Relaxed point defects in BeSiSb2 (I-42d)

Each is one defect in a periodic cell, named by the atoms that it adds and removes. Nearby atoms may have rearranged, and its site needn't be the most stable one. Unless it was free, the lattice is the bulk crystal's, which may come from another functional.

One interstitial H atom (Be12HSb24Si12, charge +1), loosely relaxed in r2SCAN+rVV10:
49
Lattice="2.8973 -8.6921 -5.7942 2.8973 8.6921 -5.7942 8.6921 -2.8973 5.7942" pbc="T T T"
Be 5.777 -2.91 -8.701
Si 8.731 -0.062 -8.65
Be 5.687 2.965 -8.625
Sb 4.311 -4.223 -7.259
Sb 7.221 -1.605 -7.234
Sb 4.333 1.531 -7.232
Si 5.846 -5.761 -5.875
Be 8.682 -2.91 -5.796
Be 14.358 -2.907 -5.816
Si 5.797 -0.016 -5.787
Si 11.559 0.012 -5.792
Be 8.666 2.891 -5.793
Si 5.74 5.829 -5.766
Sb 4.358 -7.367 -4.474
Sb 4.194 -1.447 -4.35
Sb 7.359 -4.351 -4.332
Sb 13.13 -4.371 -4.335
Sb 9.992 -1.447 -4.348
Sb 7.367 1.437 -4.346
Sb 4.192 4.335 -4.344
H 4.183 -6.065 -3.222
Be 8.685 -5.804 -2.912
Si 5.773 -2.888 -2.912
Si 11.564 -2.901 -2.915
Be 2.875 0 -2.911
Be 8.679 -0.008 -2.903
Si 5.797 2.902 -2.924
Si 11.564 2.895 -2.899
Be 8.68 5.768 -2.903
Sb 10.094 -10.24 -1.469
Sb 7.227 -7.098 -1.452
Sb 10.122 -4.468 -1.46
Sb 7.225 -1.326 -1.452
Sb 4.359 1.31 -1.491
Sb 10.131 1.308 -1.451
Sb 4.334 -4.416 -1.394
Sb 1.416 -1.295 -1.441
Sb 7.228 4.463 -1.449
Be 11.578 -5.782 -0.023
Si 8.673 -2.901 -0.012
Be 5.781 0 -0.013
Be 11.578 -0.011 -0.014
Si 8.677 2.883 -0.017
Sb 10.261 -7.222 1.424
Sb 7.104 -4.352 1.443
Sb 4.489 -1.47 1.442
Sb 10.25 -1.459 1.437
Sb 7.1 1.447 1.439
Si 8.675 -0.006 2.871

One interstitial H atom (Be12HSb24Si12, charge -1), loosely relaxed in r2SCAN+rVV10:
49
Lattice="2.8973 -8.6921 -5.7942 2.8973 8.6921 -5.7942 8.6921 -2.8973 5.7942" pbc="T T T"
Be 5.817 -2.868 -8.659
Sb 4.381 1.555 -7.268
Sb 4.396 -4.161 -7.165
Sb 7.278 -1.564 -7.226
Si 5.801 -5.796 -5.779
Be 2.885 -2.899 -5.76
Be 8.713 -2.902 -5.788
Si 5.801 -0.009 -5.787
Be 2.926 2.842 -5.813
Be 8.682 2.886 -5.774
Si 5.776 5.779 -5.776
Sb 4.218 -7.262 -4.359
Sb 13.162 -4.352 -4.339
Sb 7.376 -4.345 -4.324
Sb 4.214 -1.449 -4.321
Sb 10.02 -1.44 -4.337
Sb 7.356 1.448 -4.317
Sb 4.195 4.326 -4.325
Si 5.809 -8.676 -2.891
Be 2.916 -5.8 -2.922
Be 8.658 -5.795 -2.874
Si 5.79 -2.904 -2.893
Si 11.587 -2.905 -2.905
Be 2.886 -0.038 -2.871
Be 8.696 -0.005 -2.889
Si 5.798 2.921 -2.878
Si 11.569 2.873 -2.894
Sb 10.278 -10.113 -1.571
Sb 10.149 -4.496 -1.454
Sb 4.327 1.329 -1.46
Sb 7.286 4.512 -1.46
Sb 7.247 -7.13 -1.405
Sb 4.341 -4.481 -1.437
Sb 1.42 -1.347 -1.423
Sb 7.242 -1.333 -1.44
Sb 10.134 1.305 -1.415
Si 8.736 -8.749 -0.04
Si 8.689 -2.934 -0.011
Be 5.751 -0.009 -0.023
Si 8.662 2.895 0.013
Sb 10.324 -1.548 1.402
Sb 7.003 1.485 1.414
Sb 10.248 -7.263 1.451
Sb 7.102 -4.345 1.466
Sb 4.469 -1.457 1.455
H 9.835 1.244 1.609
Si 9.006 0.351 2.53
Be 5.858 -2.835 2.92
Be 8.631 -2.873 5.75

One interstitial H atom (Be12HSb24Si12, atomic moments summing to 0.4 μB), loosely relaxed in r2SCAN+rVV10:
49
Lattice="2.8973 -8.6921 -5.7942 2.8973 8.6921 -5.7942 8.6921 -2.8973 5.7942" pbc="T T T"
Be 5.772 -2.902 -8.709
Si 8.719 -0.046 -8.658
Sb 4.307 -4.204 -7.268
Sb 4.365 1.558 -7.26
Sb 7.22 -1.602 -7.232
Si 5.813 -5.762 -5.864
Be 8.668 -2.917 -5.789
Si 5.787 -0.013 -5.789
Si 11.55 0.018 -5.804
Be 8.648 2.923 -5.801
Si 5.745 5.891 -5.735
Sb 4.387 -7.477 -4.596
Sb 7.371 1.439 -4.356
Sb 7.34 -4.351 -4.323
Sb 13.128 -4.364 -4.346
Sb 4.19 -1.452 -4.345
Sb 9.994 -1.453 -4.35
Sb 4.199 4.351 -4.349
H 4.283 -6.078 -3.14
Be 2.901 -5.761 -2.863
Be 8.676 -5.8 -2.904
Si 5.754 -2.898 -2.889
Si 11.572 -2.9 -2.904
Be 2.875 0.007 -2.91
Be 8.674 -0.011 -2.904
Si 5.79 2.896 -2.931
Be 8.682 5.748 -2.899
Sb 10.072 -10.24 -1.478
Sb 4.339 1.322 -1.478
Sb 10.135 1.314 -1.469
Sb 7.207 -7.083 -1.441
Sb 10.113 -4.464 -1.444
Sb 4.275 -4.391 -1.373
Sb 1.407 -1.273 -1.441
Sb 7.21 -1.321 -1.443
Sb 7.218 4.454 -1.448
Be 11.44 5.763 -0.07
Be 11.565 -5.795 -0.009
Si 8.665 -2.893 -0.001
Be 5.76 0.003 0.001
Be 11.594 0 -0.031
Si 8.678 2.88 -0.016
Sb 10.275 -7.272 1.438
Sb 10.26 -1.445 1.432
Sb 7.095 1.449 1.439
Sb 7.117 -4.371 1.455
Sb 4.496 -1.459 1.487
Si 8.711 -5.819 2.881
Si 8.671 -0.004 2.873
